Relaxed surfaces of K2V3O8 (P4bm)

Miller indices refer to the conventional cell with roughly a = 8.9 Å, c = 5.3 Å. A slab's termination, or an adsorbate's site, needn't be the most stable one. Unless it was free, the lattice is the bulk crystal's, which may come from another functional.

A (100) slab (4 K, 16 O and 6 V atoms, net moment 2 μB), relaxed in r2SCAN+U with the first 16 atoms held:
26
Lattice="5.2821 0 0 0 8.8717 0 0 0 25.4581" pbc="T T F"
V 2.442 0 9.26
O 4.042 0 9.26
O 1.837 4.436 9.26
O 1.873 7.167 10.029
O 4.115 5.595 10.42
V 2.481 5.626 10.451
K 0.007 2.936 10.76
O 1.873 0.768 10.965
O 1.873 5.204 11.992
K 0.007 7.372 12.196
V 2.481 1.19 12.506
O 4.115 1.159 12.537
O 1.873 2.731 12.928
O 1.837 0 13.696
V 2.442 4.436 13.696
O 4.042 4.436 13.696
O 2.068 3.799 6.646
K 5.228 5.361 7.609
V 2.465 3.129 8.076
O 1.829 1.444 8.293
O 4.09 3.164 8.291
O 1.83 5.879 14.663
O 4.09 7.601 14.668
V 2.464 7.565 14.882
K 5.229 0.928 15.345
O 2.065 8.234 16.311

A (100) slab with OH added as an adsorbate (1 H, 4 K, 17 O and 6 V atoms, net moment 1 μB), relaxed in r2SCAN+U with the first 8 atoms held:
28
Lattice="5.2821 0 0 0 8.8717 0 0 0 25.4581" pbc="T T F"
O 2.068 3.799 6.646
K 5.228 5.361 7.61
V 2.465 3.129 8.076
O 1.829 1.444 8.294
O 4.09 3.164 8.292
V 2.442 0 9.261
O 4.042 0 9.261
O 1.837 4.436 9.261
O 1.709 7.141 9.613
V 2.395 5.707 10.308
O 4.025 5.739 10.297
K 5.186 3.086 10.796
O 1.931 0.702 10.952
O 1.786 5.407 11.912
K 5.248 7.583 12.071
V 2.495 1.303 12.462
O 4.123 1.302 12.511
O 1.883 2.909 12.695
O 3.996 4.526 13.379
V 2.415 4.596 13.544
O 1.865 0.151 13.655
O 2.078 6.123 14.402
O 4.235 7.965 14.643
V 2.616 7.814 14.833
O 1.935 3.63 15.087
K 0.117 1.48 15.229
H 1.891 4.265 15.811
O 2.164 8.327 16.297

A (100) slab with O added as an adsorbate (4 K, 17 O and 6 V atoms, net moment 2 μB), relaxed in r2SCAN+U with the first 8 atoms held:
27
Lattice="5.2821 0 0 0 8.8717 0 0 0 25.4581" pbc="T T F"
O 2.068 3.799 6.646
K 5.228 5.361 7.61
V 2.465 3.129 8.076
O 1.829 1.444 8.294
O 4.09 3.164 8.292
V 2.442 0 9.261
O 4.042 0 9.261
O 1.837 4.436 9.261
O 1.704 7.149 9.576
O 4.061 5.751 10.204
V 2.428 5.723 10.261
K 5.249 3.043 10.845
O 1.944 0.731 10.966
O 1.864 5.424 11.866
K 5.239 7.454 12.029
V 2.53 1.161 12.522
O 4.161 1.147 12.553
O 1.927 2.706 13.025
O 4.192 4.384 13.188
V 2.603 4.512 13.42
O 1.908 8.754 13.616
O 1.983 5.985 14.598
O 4.246 7.845 14.752
V 2.629 7.73 14.944
K 0.157 1.387 15.134
O 2.027 4.68 15.214
O 2.185 8.449 16.318

A (100) slab with O2H added as an adsorbate (1 H, 4 K, 18 O and 6 V atoms, net moment 1 μB), relaxed in r2SCAN+U with the first 8 atoms held:
29
Lattice="5.2821 0 0 0 8.8717 0 0 0 25.4581" pbc="T T F"
O 2.068 3.799 6.646
K 5.228 5.361 7.61
V 2.465 3.129 8.076
O 1.829 1.444 8.294
O 4.09 3.164 8.292
V 2.442 0 9.261
O 4.042 0 9.261
O 1.837 4.436 9.261
O 1.725 7.149 9.671
O 4.069 5.715 10.223
V 2.439 5.689 10.311
K 5.23 3.081 10.79
O 1.921 0.799 10.922
O 1.925 5.353 11.923
K 5.252 7.527 11.918
V 2.481 1.276 12.469
O 4.109 1.265 12.493
O 1.874 2.881 12.841
O 4.2 4.666 13.127
O 1.873 8.864 13.539
V 2.684 4.505 13.562
O 2.136 5.926 14.489
O 4.24 7.794 14.451
V 2.64 7.68 14.743
O 3.178 3.392 15.024
K 5.213 1.299 15.07
O 2.069 2.808 15.726
H 2.478 2.022 16.131
O 2.304 8.408 16.16

A (100) slab with O2H added as an adsorbate (1 H, 4 K, 18 O and 6 V atoms, net moment 1 μB), relaxed in r2SCAN+U with the first 8 atoms held:
29
Lattice="5.2821 0 0 0 8.8717 0 0 0 25.4581" pbc="T T F"
O 2.068 3.799 6.646
K 5.228 5.361 7.61
V 2.465 3.129 8.076
O 1.829 1.444 8.294
O 4.09 3.164 8.292
V 2.442 0 9.261
O 4.042 0 9.261
O 1.837 4.436 9.261
O 1.701 7.149 9.577
O 4.052 5.753 10.217
V 2.421 5.722 10.269
K 5.196 3.07 10.786
O 1.939 0.701 10.969
O 1.872 5.438 11.882
K 5.245 7.531 12.017
V 2.483 1.28 12.492
O 4.106 1.251 12.541
O 1.913 2.928 12.701
O 4.14 4.627 13.166
V 2.589 4.551 13.482
O 1.838 0.107 13.667
O 2.006 6.002 14.405
O 4.181 7.807 14.603
V 2.559 7.697 14.796
O 2.729 3.595 15.089
K 0.026 1.173 15.482
O 1.386 3.619 15.603
H 1.245 4.579 15.723
O 2.125 8.205 16.272

A (100) slab with O2H added as an adsorbate (1 H, 4 K, 18 O and 6 V atoms, net moment 1 μB), relaxed in r2SCAN+U with the first 8 atoms held:
29
Lattice="5.2821 0 0 0 8.8717 0 0 0 25.4581" pbc="T T F"
O 2.068 3.799 6.646
K 5.228 5.361 7.61
V 2.465 3.129 8.076
O 1.829 1.444 8.294
O 4.09 3.164 8.292
V 2.442 0 9.261
O 4.042 0 9.261
O 1.837 4.436 9.261
O 1.707 7.143 9.593
O 4.055 5.755 10.203
V 2.427 5.717 10.273
K 5.196 3.057 10.778
O 1.934 0.679 10.971
O 1.892 5.429 11.902
K 5.252 7.551 12.019
V 2.484 1.271 12.489
O 4.11 1.269 12.517
O 1.878 2.911 12.672
O 4.183 4.581 13.112
V 2.628 4.536 13.45
O 1.873 0.084 13.666
O 2.242 5.94 14.48
O 4.262 7.925 14.608
V 2.653 7.715 14.815
O 2.537 3.302 14.906
K 0.031 1.509 15.267
O 3.367 3.776 15.987
H 3.002 4.661 16.155
O 2.229 8.187 16.293

A (100) slab (4 K, 16 O and 6 V atoms, net moment 2 μB), relaxed in r2SCAN+U with the first 8 atoms held:
26
Lattice="5.2821 0 0 0 8.8717 0 0 0 25.4581" pbc="T T F"
O 2.068 3.799 6.646
K 5.228 5.361 7.61
V 2.465 3.129 8.076
O 1.829 1.444 8.294
O 4.09 3.164 8.292
V 2.442 0 9.261
O 4.042 0 9.261
O 1.837 4.436 9.261
O 1.689 7.155 9.559
O 4.073 5.771 10.12
V 2.447 5.734 10.224
K 5.249 2.887 10.793
O 1.966 0.74 10.983
O 1.927 5.423 11.844
K 5.237 7.415 11.962
V 2.505 1.088 12.586
O 4.132 1.071 12.625
O 4.205 4.353 12.99
O 1.925 2.655 13.127
V 2.636 4.464 13.326
O 1.902 8.612 13.585
O 4.264 7.503 14.526
O 2.119 5.694 14.584
V 2.648 7.397 14.791
K 0.127 0.744 15.402
O 2.268 8.069 16.228
